Relaxed surfaces of Al3BiTe3 (C2221)

Miller indices refer to the conventional cell with roughly a = 12.2 Å, b = 12.2 Å, c = 6.1 Å. A slab's termination, or an adsorbate's site, needn't be the most stable one. Unless it was free, the lattice is the bulk crystal's, which may come from another functional.

A (110) slab (12 Al, 4 Bi and 12 Te atoms), relaxed in r2SCAN+rVV10:
28
Lattice="6.0256 0 0 0 8.6039 0 0 0 29.7191" pbc="T T F"
Te 1.501 5.277 7.148
Te 1.512 0.769 7.198
Al 0.555 3.023 7.829
Al 2.914 5.297 9.319
Te 4.53 7.411 9.274
Al 2.8 0.822 9.435
Bi 4.433 3.034 9.492
Bi 1.502 5.249 11.632
Al 5.986 3.031 11.718
Al 5.791 7.375 11.658
Te 1.484 0.841 11.777
Al 3.201 5.374 13.775
Te 4.479 3.02 13.904
Te 4.494 7.577 13.855
Te 1.466 5.584 15.815
Te 1.481 1.026 15.864
Al 0.188 3.23 15.944
Te 4.497 7.763 17.942
Al 2.973 5.573 18.001
Al 2.778 1.229 18.062
Bi 4.515 3.354 18.087
Bi 1.421 5.57 20.227
Al 5.813 7.782 20.284
Te 1.517 1.193 20.445
Al 5.927 3.307 20.4
Al 3.568 5.581 21.89
Te 4.525 7.835 22.521
Te 4.514 3.327 22.571

A (010) slab (12 Al, 4 Bi and 12 Te atoms), relaxed in r2SCAN+rVV10 with the first 10 atoms held:
28
Lattice="6.0256 0 0 0 11.9604 0 0 0 26.8315" pbc="T T F"
Bi 4.519 0 11.848
Te 1.484 3.179 11.913
Te 1.529 8.781 11.913
Te 4.519 5.98 12.014
Al 3.013 1.605 13.416
Al 0 10.355 13.416
Te 1.506 5.98 14.818
Te 4.541 3.179 14.918
Te 4.497 8.781 14.918
Bi 1.506 0 14.983
Bi 1.536 5.769 8.503
Te 1.484 11.888 8.605
Te 4.726 2.965 8.659
Te 4.628 9.004 8.873
Al 3.135 7.217 10.05
Al 0.161 1.493 10.203
Al 3.193 4.291 10.226
Al 0.093 7.22 10.29
Al 2.864 10.541 10.257
Al 3.106 4.741 16.542
Al 5.877 1.42 16.574
Al 0.18 7.67 16.606
Al 3.174 10.468 16.629
Al 0.122 4.743 16.781
Te 1.615 2.957 17.958
Te 4.497 0.073 18.226
Te 1.713 8.996 18.172
Bi 4.549 6.192 18.328

A (100) slab (12 Al, 4 Bi and 12 Te atoms), relaxed in r2SCAN+rVV10:
28
Lattice="6.0256 0 0 0 12.3715 0 0 0 26.7984" pbc="T T F"
Te 4.428 1.607 7.122
Te 1.598 10.764 7.122
Al 3.013 0 8.574
Al 5.41 2.673 9.198
Al 0.616 9.698 9.198
Bi 1.558 1.512 10.364
Te 4.501 4.741 10.362
Te 1.525 7.631 10.362
Bi 4.468 10.859 10.364
Al 3.168 3.143 11.879
Al 2.858 9.229 11.879
Al 0 0 11.995
Te 1.463 4.689 13.225
Te 4.562 7.682 13.225
Te 4.476 1.496 13.573
Te 1.55 10.875 13.573
Al 3.013 6.186 14.803
Al 0.155 3.043 14.919
Al 5.871 9.328 14.919
Te 1.488 1.445 16.437
Bi 4.571 4.674 16.434
Bi 1.455 7.698 16.434
Te 4.538 10.927 16.437
Al 2.397 3.513 17.6
Al 3.628 8.859 17.6
Al 0 6.186 18.224
Te 1.415 4.578 19.676
Te 4.611 7.793 19.676
